Relaxed structures from a DFT study of the fcc Ir(111) / 12.1 N atoms per nm² / fcc Ir(111) junction

They can include metastable forms and reference structures, such as a clean host or a free molecule. Learned potentials proposed many of the starting structures, and made any amorphous part.

The stack (Ir90N7), relaxed in r2SCAN under constraints:
97
Lattice="8.1564 0 0 -4.0782 7.0637 0 0 0 35" pbc="T T F"
Ir 0 1.57 6.5
Ir 2.719 1.57 6.5
Ir 5.438 1.57 6.5
Ir -1.359 3.924 6.5
Ir 1.359 3.924 6.5
Ir 4.078 3.924 6.5
Ir -2.719 6.279 6.5
Ir 0 6.279 6.5
Ir 2.719 6.279 6.5
Ir 1.359 0.785 8.72
Ir 4.078 0.785 8.72
Ir 6.797 0.785 8.72
Ir 0 3.139 8.72
Ir 2.719 3.139 8.72
Ir 5.438 3.139 8.72
Ir -1.359 5.494 8.72
Ir 1.359 5.494 8.72
Ir 4.078 5.494 8.72
Ir 1.358 2.349 10.921
Ir -1.352 2.359 10.894
Ir 4.069 2.357 10.894
Ir -2.72 4.713 10.906
Ir -0.004 4.71 10.928
Ir 2.721 4.71 10.927
Ir -1.358 7.056 10.904
Ir 1.358 7.053 10.898
Ir 4.074 7.056 10.904
Ir 0.001 1.565 13.134
Ir 2.716 1.564 13.134
Ir 5.437 1.566 13.093
Ir -1.361 3.924 13.138
Ir 1.358 3.926 13.094
Ir 4.079 3.924 13.138
Ir -2.719 6.28 13.157
Ir 0.012 6.294 13.162
Ir 2.705 6.294 13.161
Ir -1.367 2.371 15.336
Ir 4.085 2.371 15.335
Ir 5.438 0.075 15.44
Ir 1.36 2.317 15.445
Ir -2.72 4.75 15.447
Ir -4.052 7.035 15.445
Ir -1.39 7.035 15.444
Ir -0.011 4.719 15.468
Ir 2.728 4.718 15.463
N 5.436 1.82 16.705
N -0.04 3.082 16.678
N 2.76 3.085 16.677
N 1.362 5.549 16.686
N 5.437 4.553 17.424
N -1.296 7.027 17.404
N 4.016 7.025 17.406
Ir 1.362 0.729 18.634
Ir 5.44 2.872 18.564
Ir -1.34 5.394 18.638
Ir 4.064 5.394 18.644
Ir 0.012 3.054 18.66
Ir 2.714 3.055 18.659
Ir 1.365 5.379 18.664
Ir 4.074 0.646 18.795
Ir 6.807 0.647 18.797
Ir 0.002 1.485 20.943
Ir 2.723 1.483 20.944
Ir -1.361 3.82 20.898
Ir 1.362 3.82 20.899
Ir 4.086 3.818 20.898
Ir 0.005 6.168 20.945
Ir 2.717 6.167 20.946
Ir 5.441 1.474 20.956
Ir -2.717 6.173 20.979
Ir 1.364 2.247 23.135
Ir -0.002 4.606 23.133
Ir 2.728 4.607 23.133
Ir 5.442 4.599 23.13
Ir -1.356 6.957 23.145
Ir 4.08 6.958 23.145
Ir 4.08 2.252 23.185
Ir 6.802 2.253 23.185
Ir 1.362 6.968 23.182
Ir 1.364 0.681 25.352
Ir 4.083 0.681 25.352
Ir 6.801 0.681 25.352
Ir 0.004 3.035 25.352
Ir 2.723 3.035 25.352
Ir 5.442 3.035 25.352
Ir -1.355 5.39 25.352
Ir 1.364 5.39 25.352
Ir 4.083 5.39 25.352
Ir 0.004 1.466 27.572
Ir 2.723 1.466 27.572
Ir 5.442 1.466 27.572
Ir -1.355 3.82 27.572
Ir 1.364 3.82 27.572
Ir 4.083 3.82 27.572
Ir -2.714 6.175 27.572
Ir 0.004 6.175 27.572
Ir 2.723 6.175 27.572

The stack (Ir89N7), relaxed in r2SCAN under constraints:
96
Lattice="8.1564 0 0 -4.0782 7.0637 0 0 0 35" pbc="T T F"
Ir 0 1.57 6.5
Ir 2.719 1.57 6.5
Ir 5.438 1.57 6.5
Ir -1.359 3.924 6.5
Ir 1.359 3.924 6.5
Ir 4.078 3.924 6.5
Ir -2.719 6.279 6.5
Ir 0 6.279 6.5
Ir 2.719 6.279 6.5
Ir 1.359 0.785 8.72
Ir 4.078 0.785 8.72
Ir 6.797 0.785 8.72
Ir 0 3.139 8.72
Ir 2.719 3.139 8.72
Ir 5.438 3.139 8.72
Ir -1.359 5.494 8.72
Ir 1.359 5.494 8.72
Ir 4.078 5.494 8.72
Ir 2.717 0.01 10.915
Ir 1.362 2.356 10.912
Ir 4.071 2.356 10.913
Ir 6.795 2.355 10.927
Ir 0.008 4.703 10.915
Ir 2.716 4.702 10.913
Ir 5.425 4.702 10.916
Ir 1.356 7.062 10.928
Ir 4.078 7.062 10.927
Ir -0.023 1.557 13.113
Ir 5.456 1.558 13.112
Ir -1.362 3.92 13.108
Ir -2.724 6.279 13.108
Ir 0.002 6.28 13.108
Ir 2.718 6.301 13.112
Ir 2.715 1.558 13.184
Ir 1.347 3.928 13.184
Ir 4.085 3.928 13.184
Ir 1.33 0.806 15.395
Ir 4.1 0.806 15.395
Ir 0.003 3.104 15.395
Ir 2.715 3.138 15.418
Ir 5.427 3.105 15.396
Ir -1.362 5.493 15.406
Ir 1.388 5.504 15.395
Ir 4.043 5.503 15.396
N -1.362 3.88 16.638
N -2.759 6.299 16.638
N 0.033 6.299 16.638
N 0.216 1.695 16.688
N 5.211 1.697 16.689
N 2.715 6.02 16.689
N 2.714 3.137 17.416
Ir -0.011 1.565 18.552
Ir 5.435 1.566 18.554
Ir -1.366 3.925 18.615
Ir -2.722 6.275 18.615
Ir -0.008 6.275 18.614
Ir 2.713 6.28 18.554
Ir 2.711 1.564 18.691
Ir 1.35 3.922 18.691
Ir 4.076 3.924 18.691
Ir 6.79 0.782 20.847
Ir 1.344 0.78 20.854
Ir 4.08 0.78 20.853
Ir -0.013 3.131 20.854
Ir 2.711 3.136 20.934
Ir 5.438 3.132 20.854
Ir -1.364 5.492 20.87
Ir 1.355 5.5 20.853
Ir 4.071 5.499 20.854
Ir 1.349 2.35 23.083
Ir 4.074 2.35 23.082
Ir 6.789 2.356 23.087
Ir -0.008 4.706 23.083
Ir 2.712 4.71 23.082
Ir 5.431 4.707 23.083
Ir -1.368 7.06 23.083
Ir 1.348 7.058 23.086
Ir 4.075 7.058 23.087
Ir -0.01 1.565 25.285
Ir 2.709 1.565 25.285
Ir 5.428 1.565 25.285
Ir -1.369 3.92 25.285
Ir 1.35 3.92 25.285
Ir 4.068 3.92 25.285
Ir -2.729 6.274 25.285
Ir -0.01 6.274 25.285
Ir 2.709 6.274 25.285
Ir 1.35 0.78 27.505
Ir 4.068 0.78 27.505
Ir 6.787 0.78 27.505
Ir -0.01 3.135 27.505
Ir 2.709 3.135 27.505
Ir 5.428 3.135 27.505
Ir -1.369 5.489 27.505
Ir 1.35 5.489 27.505
Ir 4.068 5.489 27.505

The stack (Ir90N7), relaxed in r2SCAN under constraints:
97
Lattice="8.1564 0 0 -4.0782 7.0637 0 0 0 35" pbc="T T F"
Ir 0 1.57 6.5
Ir 2.719 1.57 6.5
Ir 5.438 1.57 6.5
Ir -1.359 3.924 6.5
Ir 1.359 3.924 6.5
Ir 4.078 3.924 6.5
Ir -2.719 6.279 6.5
Ir 0 6.279 6.5
Ir 2.719 6.279 6.5
Ir 1.359 0.785 8.72
Ir 4.078 0.785 8.72
Ir 6.797 0.785 8.72
Ir 0 3.139 8.72
Ir 2.719 3.139 8.72
Ir 5.438 3.139 8.72
Ir -1.359 5.494 8.72
Ir 1.359 5.494 8.72
Ir 4.078 5.494 8.72
Ir 5.431 0.004 10.905
Ir 4.077 2.35 10.928
Ir 1.367 2.359 10.894
Ir 6.787 2.358 10.897
Ir -2.716 4.711 10.928
Ir -0.009 4.709 10.905
Ir 2.713 4.711 10.921
Ir -1.356 7.06 10.909
Ir 4.076 7.054 10.894
Ir -0.003 1.571 13.091
Ir 2.715 1.569 13.14
Ir 1.354 3.927 13.134
Ir 4.077 3.923 13.089
Ir -2.72 6.282 13.139
Ir 2.711 6.281 13.135
Ir 5.456 1.572 13.162
Ir -1.353 3.905 13.162
Ir 0 6.278 13.159
Ir 0.011 0.004 15.34
Ir 1.361 2.342 15.342
Ir -1.302 2.321 15.437
Ir 2.683 4.73 15.439
Ir 4.079 2.344 15.459
Ir -2.709 4.714 15.457
Ir -0.014 4.746 15.461
Ir -1.329 7.045 15.454
Ir 1.319 7.053 15.458
N 0.207 1.448 16.719
N 2.648 3.136 16.674
N 5.482 3.116 16.684
N 4.047 5.556 16.673
N 2.591 0.071 17.419
N 5.432 0.073 17.416
N -0.067 4.676 17.42
Ir 1.158 0.899 18.572
Ir 4 5.522 18.65
Ir 3.99 0.851 18.664
Ir 2.655 3.192 18.65
Ir 5.341 3.195 18.662
Ir -1.464 5.536 18.666
Ir 1.301 5.528 18.663
Ir 6.673 0.83 18.793
Ir -0.102 3.223 18.795
Ir 8.068 0.048 20.929
Ir 2.606 0.065 20.92
Ir 1.275 2.408 20.929
Ir 3.981 2.399 20.904
Ir 2.626 4.763 20.9
Ir 5.348 4.77 20.905
Ir 5.345 0.054 20.991
Ir 6.701 2.41 20.952
Ir -0.096 4.762 20.99
Ir 2.63 1.619 23.149
Ir 1.273 3.969 23.149
Ir -2.808 6.33 23.15
Ir -0.091 6.329 23.145
Ir 2.638 6.33 23.149
Ir -0.091 1.621 23.153
Ir 5.341 1.624 23.161
Ir -1.457 3.98 23.16
Ir 3.986 3.975 23.153
Ir 1.266 0.836 25.352
Ir 3.985 0.836 25.352
Ir 6.704 0.836 25.352
Ir -0.093 3.19 25.352
Ir 2.625 3.19 25.352
Ir 5.344 3.19 25.352
Ir -1.453 5.545 25.352
Ir 1.266 5.545 25.352
Ir 3.985 5.545 25.352
Ir 2.625 0.051 27.572
Ir 5.344 0.051 27.572
Ir 8.063 0.051 27.572
Ir 1.266 2.405 27.572
Ir 3.985 2.405 27.572
Ir 6.704 2.405 27.572
Ir -0.093 4.76 27.572
Ir 2.625 4.76 27.572
Ir 5.344 4.76 27.572

The stack (Ir88N7), relaxed in r2SCAN under constraints:
95
Lattice="8.1564 0 0 -4.0782 7.0637 0 0 0 35" pbc="T T F"
Ir 0 1.57 6.5
Ir 2.719 1.57 6.5
Ir 5.438 1.57 6.5
Ir -1.359 3.924 6.5
Ir 1.359 3.924 6.5
Ir 4.078 3.924 6.5
Ir -2.719 6.279 6.5
Ir 0 6.279 6.5
Ir 2.719 6.279 6.5
Ir 1.359 0.785 8.72
Ir 4.078 0.785 8.72
Ir 6.797 0.785 8.72
Ir 0 3.139 8.72
Ir 2.719 3.139 8.72
Ir 5.438 3.139 8.72
Ir -1.359 5.494 8.72
Ir 1.359 5.494 8.72
Ir 4.078 5.494 8.72
Ir 1.352 2.363 10.928
Ir 4.08 2.352 10.921
Ir 6.796 2.353 10.911
Ir -2.714 4.704 10.93
Ir -0.008 4.71 10.916
Ir 2.706 4.708 10.929
Ir -4.065 7.054 10.89
Ir -1.355 7.056 10.931
Ir 1.358 7.062 10.912
Ir -0.012 1.565 13.131
Ir 2.713 1.552 13.14
Ir 5.43 1.568 13.13
Ir 1.353 3.925 13.128
Ir 4.087 3.932 13.14
Ir 2.715 6.287 13.13
Ir -1.367 3.943 13.167
Ir -2.705 6.268 13.163
Ir -0.024 6.27 13.165
Ir 1.339 0.796 15.323
Ir 6.809 0.777 15.323
Ir 4.054 5.501 15.323
Ir 4.066 0.798 15.372
Ir 2.728 3.131 15.405
Ir 5.415 3.136 15.37
Ir -0.035 3.165 15.352
Ir 1.317 5.505 15.35
N 0.178 4.603 16.595
N 4.067 0.468 17.213
N 5.702 3.297 17.212
N 1.398 0.763 17.286
N 6.774 0.792 17.299
N 2.544 3.232 17.266
N 4.11 5.461 17.288
Ir 5.408 0.006 18.526
Ir 1.442 2.332 18.548
Ir 6.768 2.367 18.527
Ir 2.773 4.639 18.547
Ir 0.026 4.686 18.531
Ir 5.46 4.658 18.53
Ir -4.071 7.054 18.523
Ir -1.311 7.058 18.53
Ir 0.011 1.553 20.809
Ir 2.745 1.557 20.811
Ir 5.442 1.557 20.805
Ir -1.338 3.909 20.788
Ir 1.371 3.907 20.789
Ir 4.093 3.895 20.811
Ir -2.705 6.261 20.811
Ir 0.015 6.253 20.788
Ir 2.731 6.264 20.809
Ir 1.374 0.767 23.039
Ir 4.094 0.764 22.991
Ir 6.813 0.766 23.039
Ir 0.015 3.117 23.027
Ir 2.734 3.12 22.996
Ir 5.455 3.121 22.991
Ir -1.35 5.477 23.029
Ir 1.379 5.477 23.027
Ir 4.093 5.475 23.038
Ir -1.345 2.335 25.217
Ir 1.373 2.335 25.217
Ir 4.092 2.335 25.217
Ir -2.705 4.689 25.217
Ir 0.014 4.689 25.217
Ir 2.733 4.689 25.217
Ir -4.064 7.044 25.217
Ir -1.345 7.044 25.217
Ir 1.373 7.044 25.217
Ir 0.014 1.55 27.437
Ir 2.733 1.55 27.437
Ir 5.452 1.55 27.437
Ir -1.345 3.904 27.437
Ir 1.373 3.904 27.437
Ir 4.092 3.904 27.437
Ir -2.705 6.259 27.437
Ir 0.014 6.259 27.437
Ir 2.733 6.259 27.437

One of the parted halves (Ir45N3), relaxed in r2SCAN with the first 18 atoms held:
48
Lattice="8.1564 0 0 -4.0782 7.0637 0 0 0 35" pbc="T T F"
Ir 0 1.57 6.5
Ir 2.719 1.57 6.5
Ir 5.438 1.57 6.5
Ir -1.359 3.924 6.5
Ir 1.359 3.924 6.5
Ir 4.078 3.924 6.5
Ir -2.719 6.279 6.5
Ir 0 6.279 6.5
Ir 2.719 6.279 6.5
Ir 1.359 0.785 8.72
Ir 4.078 0.785 8.72
Ir 6.797 0.785 8.72
Ir 0 3.139 8.72
Ir 2.719 3.139 8.72
Ir 5.438 3.139 8.72
Ir -1.359 5.494 8.72
Ir 1.359 5.494 8.72
Ir 4.078 5.494 8.72
Ir 1.354 2.353 10.924
Ir 4.077 2.353 10.926
Ir 6.794 2.35 10.924
Ir -0.002 4.708 10.926
Ir 2.716 4.705 10.924
Ir 5.433 4.708 10.924
Ir -1.363 7.06 10.924
Ir 1.354 7.063 10.925
Ir 4.076 7.062 10.926
Ir 2.715 1.567 13.059
Ir -1.363 3.921 13.059
Ir 2.715 6.276 13.059
Ir -0.001 1.566 13.168
Ir 5.434 1.57 13.168
Ir 1.356 3.925 13.167
Ir 4.077 3.92 13.168
Ir -2.722 6.279 13.168
Ir -0.002 6.275 13.168
Ir 1.336 0.77 15.386
Ir 4.086 0.772 15.386
Ir 6.791 0.796 15.386
Ir 0.008 3.128 15.384
Ir 5.414 3.125 15.387
Ir 2.713 3.15 15.384
Ir -1.365 5.505 15.385
Ir 1.337 5.48 15.385
Ir 4.086 5.482 15.386
N 2.709 1.563 16.514
N -1.368 3.918 16.515
N 2.71 6.272 16.514

One of the parted halves (Ir45N4), relaxed in r2SCAN with the first 18 atoms held:
49
Lattice="8.1564 0 0 -4.0782 7.0637 0 0 0 35" pbc="T T F"
Ir 1.358 2.345 25.314
Ir 4.077 2.345 25.314
Ir 6.796 2.345 25.314
Ir -0.002 4.7 25.314
Ir 2.717 4.7 25.314
Ir 5.436 4.7 25.314
Ir -1.361 7.054 25.314
Ir 1.358 7.054 25.314
Ir 4.077 7.054 25.314
Ir -0.002 1.56 27.534
Ir 2.717 1.56 27.534
Ir 5.436 1.56 27.534
Ir -1.361 3.915 27.534
Ir 1.358 3.915 27.534
Ir 4.077 3.915 27.534
Ir -2.72 6.27 27.534
Ir -0.002 6.27 27.534
Ir 2.717 6.27 27.534
N 2.81 3.072 17.396
N 1.244 5.54 17.404
N -0.127 1.606 17.48
N -2.621 6.21 17.517
Ir 1.361 2.357 18.471
Ir 2.711 4.719 18.515
Ir 4.093 2.318 18.638
Ir 0.007 4.716 18.64
Ir 1.317 7.047 18.637
Ir 4.066 7.037 18.598
Ir 6.724 2.365 18.679
Ir -2.684 4.652 18.658
Ir -1.341 7.05 18.672
Ir 0.008 1.558 20.93
Ir 2.714 1.564 20.895
Ir 5.458 1.561 20.929
Ir -1.361 3.905 20.899
Ir 1.354 3.908 20.914
Ir 4.088 3.923 20.9
Ir -2.728 6.273 20.939
Ir -0.012 6.277 20.921
Ir 2.732 6.28 20.867
Ir 1.364 0.779 23.107
Ir 4.079 0.78 23.097
Ir 6.797 0.772 23.14
Ir -0.003 3.131 23.101
Ir 2.719 3.134 23.092
Ir 5.428 3.129 23.144
Ir -1.354 5.478 23.106
Ir 1.365 5.486 23.098
Ir 4.065 5.483 23.094

One of the parted halves (Ir45N4), relaxed in r2SCAN with the first 18 atoms held:
49
Lattice="8.1564 0 0 -4.0782 7.0637 0 0 0 35" pbc="T T F"
Ir 0 1.57 6.5
Ir 2.719 1.57 6.5
Ir 5.438 1.57 6.5
Ir -1.359 3.924 6.5
Ir 1.359 3.924 6.5
Ir 4.078 3.924 6.5
Ir -2.719 6.279 6.5
Ir 0 6.279 6.5
Ir 2.719 6.279 6.5
Ir 1.359 0.785 8.72
Ir 4.078 0.785 8.72
Ir 6.797 0.785 8.72
Ir 0 3.139 8.72
Ir 2.719 3.139 8.72
Ir 5.438 3.139 8.72
Ir -1.359 5.494 8.72
Ir 1.359 5.494 8.72
Ir 4.078 5.494 8.72
Ir 2.723 0.005 10.928
Ir 5.439 0 10.939
Ir 8.142 0.003 10.935
Ir 6.793 2.348 10.94
Ir 1.35 2.356 10.891
Ir 4.071 2.357 10.928
Ir -0.004 4.709 10.941
Ir 2.711 4.712 10.889
Ir 5.433 4.7 10.928
Ir 2.701 1.572 13.138
Ir 5.425 1.573 13.092
Ir -1.358 3.923 13.145
Ir 1.359 3.922 13.088
Ir 4.064 3.937 13.138
Ir -2.721 6.278 13.06
Ir -0.002 6.278 13.144
Ir 0.005 1.566 13.167
Ir 2.725 6.272 13.17
Ir 1.394 0.778 15.37
Ir 4.077 0.775 15.404
Ir 2.812 3.081 15.359
Ir 5.445 3.142 15.404
Ir -1.337 5.478 15.358
Ir 4.096 5.46 15.372
Ir 6.804 0.779 15.546
Ir -0.002 3.104 15.485
Ir 1.386 5.506 15.493
N 1.491 3.842 16.533
N -2.687 6.256 16.494
N 5.315 0.017 16.657
N 6.717 2.445 16.659

One of the parted halves (Ir45N3), relaxed in r2SCAN with the first 18 atoms held:
48
Lattice="8.1564 0 0 -4.0782 7.0637 0 0 0 35" pbc="T T F"
Ir 1.358 2.345 25.314
Ir 4.077 2.345 25.314
Ir 6.796 2.345 25.314
Ir -0.002 4.7 25.314
Ir 2.717 4.7 25.314
Ir 5.436 4.7 25.314
Ir -1.361 7.054 25.314
Ir 1.358 7.054 25.314
Ir 4.077 7.054 25.314
Ir -0.002 1.56 27.534
Ir 2.717 1.56 27.534
Ir 5.436 1.56 27.534
Ir -1.361 3.915 27.534
Ir 1.358 3.915 27.534
Ir 4.077 3.915 27.534
Ir -2.72 6.27 27.534
Ir -0.002 6.27 27.534
Ir 2.717 6.27 27.534
N 0.005 1.563 17.52
N 4.082 3.918 17.52
N 0.004 6.273 17.52
Ir 5.455 0.001 18.649
Ir 4.079 2.331 18.649
Ir 1.377 2.356 18.649
Ir 6.784 2.354 18.649
Ir -2.701 4.711 18.649
Ir 0.001 4.685 18.649
Ir 2.706 4.709 18.649
Ir 4.079 7.04 18.649
Ir -1.372 7.063 18.649
Ir 2.715 1.562 20.867
Ir 5.437 1.558 20.867
Ir -1.363 3.916 20.867
Ir 1.359 3.912 20.867
Ir -2.72 6.267 20.867
Ir 2.715 6.271 20.867
Ir 0 1.561 20.976
Ir 4.078 3.916 20.976
Ir 0 6.27 20.976
Ir 1.361 0.775 23.11
Ir 4.078 0.778 23.11
Ir 6.796 0.776 23.108
Ir 0 3.133 23.11
Ir 2.717 3.13 23.108
Ir 5.439 3.13 23.11
Ir -1.361 5.485 23.108
Ir 1.361 5.485 23.11
Ir 4.078 5.487 23.11

One of the parted halves (Ir45N4), relaxed in r2SCAN with the first 18 atoms held:
49
Lattice="8.1564 0 0 -4.0782 7.0637 0 0 0 35" pbc="T T F"
Ir 0 1.57 6.5
Ir 2.719 1.57 6.5
Ir 5.438 1.57 6.5
Ir -1.359 3.924 6.5
Ir 1.359 3.924 6.5
Ir 4.078 3.924 6.5
Ir -2.719 6.279 6.5
Ir 0 6.279 6.5
Ir 2.719 6.279 6.5
Ir 1.359 0.785 8.72
Ir 4.078 0.785 8.72
Ir 6.797 0.785 8.72
Ir 0 3.139 8.72
Ir 2.719 3.139 8.72
Ir 5.438 3.139 8.72
Ir -1.359 5.494 8.72
Ir 1.359 5.494 8.72
Ir 4.078 5.494 8.72
Ir 2.715 0.001 10.928
Ir 5.426 0.004 10.932
Ir 1.357 2.359 10.931
Ir 4.073 2.352 10.932
Ir 6.783 2.35 10.933
Ir -0.011 4.708 10.888
Ir 2.712 4.7 10.923
Ir 5.429 4.706 10.933
Ir 4.077 7.062 10.923
Ir -0.013 1.576 13.106
Ir 2.699 1.565 13.104
Ir -1.366 3.915 13.095
Ir 4.07 3.926 13.143
Ir -2.73 6.275 13.141
Ir 0 6.266 13.135
Ir 2.71 6.284 13.073
Ir 5.445 1.564 13.168
Ir 1.336 3.926 13.156
Ir 1.381 0.761 15.382
Ir 4.055 0.796 15.416
Ir 2.725 3.126 15.4
Ir 0.033 3.178 15.444
Ir 1.343 5.482 15.353
Ir 4.082 5.485 15.364
Ir -1.366 5.571 15.363
Ir 6.793 0.782 15.458
Ir 5.394 3.139 15.548
N 2.718 6.159 16.531
N 0.102 1.542 16.563
N 3.969 2.306 16.646
N -1.374 4.057 16.559

One of the parted halves (Ir45N3), relaxed in r2SCAN with the first 18 atoms held:
48
Lattice="8.1564 0 0 -4.0782 7.0637 0 0 0 35" pbc="T T F"
Ir 1.358 2.345 25.314
Ir 4.077 2.345 25.314
Ir 6.796 2.345 25.314
Ir -0.002 4.7 25.314
Ir 2.717 4.7 25.314
Ir 5.436 4.7 25.314
Ir -1.361 7.054 25.314
Ir 1.358 7.054 25.314
Ir 4.077 7.054 25.314
Ir -0.002 1.56 27.534
Ir 2.717 1.56 27.534
Ir 5.436 1.56 27.534
Ir -1.361 3.915 27.534
Ir 1.358 3.915 27.534
Ir 4.077 3.915 27.534
Ir -2.72 6.27 27.534
Ir -0.002 6.27 27.534
Ir 2.717 6.27 27.534
N 0.004 1.563 17.519
N 4.083 3.918 17.521
N 0.004 6.273 17.519
Ir 2.707 -0.001 18.649
Ir 5.455 0.002 18.648
Ir 4.079 2.33 18.649
Ir 1.377 2.356 18.648
Ir 6.785 2.354 18.649
Ir -2.701 4.711 18.649
Ir 0.001 4.685 18.649
Ir 2.706 4.709 18.649
Ir 4.079 7.04 18.649
Ir 2.716 1.563 20.867
Ir 5.437 1.558 20.867
Ir -1.363 3.917 20.867
Ir 1.359 3.913 20.867
Ir -2.719 6.268 20.867
Ir 2.715 6.272 20.867
Ir 0 1.562 20.976
Ir 4.078 3.916 20.976
Ir 0 6.27 20.976
Ir 1.361 0.776 23.11
Ir 4.078 0.778 23.11
Ir 6.796 0.776 23.108
Ir 0 3.134 23.11
Ir 2.717 3.13 23.108
Ir 5.439 3.13 23.11
Ir -1.361 5.485 23.108
Ir 1.361 5.485 23.11
Ir 4.078 5.488 23.11

One of the parted halves (Ir45N3), relaxed in r2SCAN with the first 18 atoms held:
48
Lattice="8.1564 0 0 -4.0782 7.0637 0 0 0 35" pbc="T T F"
Ir 0 1.57 6.5
Ir 2.719 1.57 6.5
Ir 5.438 1.57 6.5
Ir -1.359 3.924 6.5
Ir 1.359 3.924 6.5
Ir 4.078 3.924 6.5
Ir -2.719 6.279 6.5
Ir 0 6.279 6.5
Ir 2.719 6.279 6.5
Ir 1.359 0.785 8.72
Ir 4.078 0.785 8.72
Ir 6.797 0.785 8.72
Ir 0 3.139 8.72
Ir 2.719 3.139 8.72
Ir 5.438 3.139 8.72
Ir -1.359 5.494 8.72
Ir 1.359 5.494 8.72
Ir 4.078 5.494 8.72
Ir 0 0 10.926
Ir 5.434 0.001 10.924
Ir 1.356 2.355 10.924
Ir 4.078 2.355 10.926
Ir 6.796 2.352 10.924
Ir 0 4.709 10.926
Ir 2.717 4.706 10.924
Ir 5.435 4.71 10.924
Ir -1.361 7.061 10.924
Ir 2.718 1.57 13.058
Ir -1.36 3.924 13.058
Ir 2.718 6.279 13.058
Ir 0.002 1.568 13.167
Ir 5.437 1.573 13.167
Ir 1.359 3.928 13.167
Ir 4.08 3.923 13.167
Ir -2.719 6.282 13.167
Ir 0.002 6.278 13.167
Ir 1.341 0.775 15.385
Ir 4.09 0.777 15.385
Ir 6.796 0.8 15.385
Ir 0.012 3.131 15.384
Ir 5.419 3.129 15.385
Ir 2.717 3.154 15.385
Ir -1.361 5.51 15.385
Ir 1.342 5.484 15.385
Ir 4.091 5.486 15.385
N 2.714 1.567 16.515
N -1.364 3.922 16.514
N 2.715 6.276 16.514

One of the parted halves (Ir45N4), relaxed in r2SCAN with the first 18 atoms held:
49
Lattice="8.1564 0 0 -4.0782 7.0637 0 0 0 35" pbc="T T F"
Ir 1.358 2.345 25.314
Ir 4.077 2.345 25.314
Ir 6.796 2.345 25.314
Ir -0.002 4.7 25.314
Ir 2.717 4.7 25.314
Ir 5.436 4.7 25.314
Ir -1.361 7.054 25.314
Ir 1.358 7.054 25.314
Ir 4.077 7.054 25.314
Ir -0.002 1.56 27.534
Ir 2.717 1.56 27.534
Ir 5.436 1.56 27.534
Ir -1.361 3.915 27.534
Ir 1.358 3.915 27.534
Ir 4.077 3.915 27.534
Ir -2.72 6.27 27.534
Ir -0.002 6.27 27.534
Ir 2.717 6.27 27.534
N 3.978 0.725 17.392
N 6.901 0.844 17.405
N 1.259 3.858 17.513
N 4.181 3.997 17.484
Ir 4.084 2.334 18.476
Ir 1.373 7.05 18.514
Ir 0.011 0.027 18.636
Ir 6.805 2.329 18.64
Ir 2.709 4.717 18.595
Ir -1.389 7.052 18.638
Ir 1.344 2.33 18.67
Ir -0.06 4.688 18.656
Ir -2.665 4.753 18.68
Ir 0.01 1.565 20.921
Ir 2.722 1.561 20.893
Ir 5.435 1.567 20.914
Ir -1.37 3.92 20.899
Ir 1.366 3.916 20.942
Ir 4.07 3.909 20.929
Ir 2.72 6.249 20.867
Ir -2.729 6.25 20.93
Ir 0 6.257 20.9
Ir 1.361 0.772 23.097
Ir 4.081 0.774 23.092
Ir 6.793 0.771 23.098
Ir -0.008 3.127 23.106
Ir 2.717 3.125 23.106
Ir 5.439 3.131 23.102
Ir -1.356 5.493 23.144
Ir 1.363 5.494 23.092
Ir 4.075 5.486 23.14
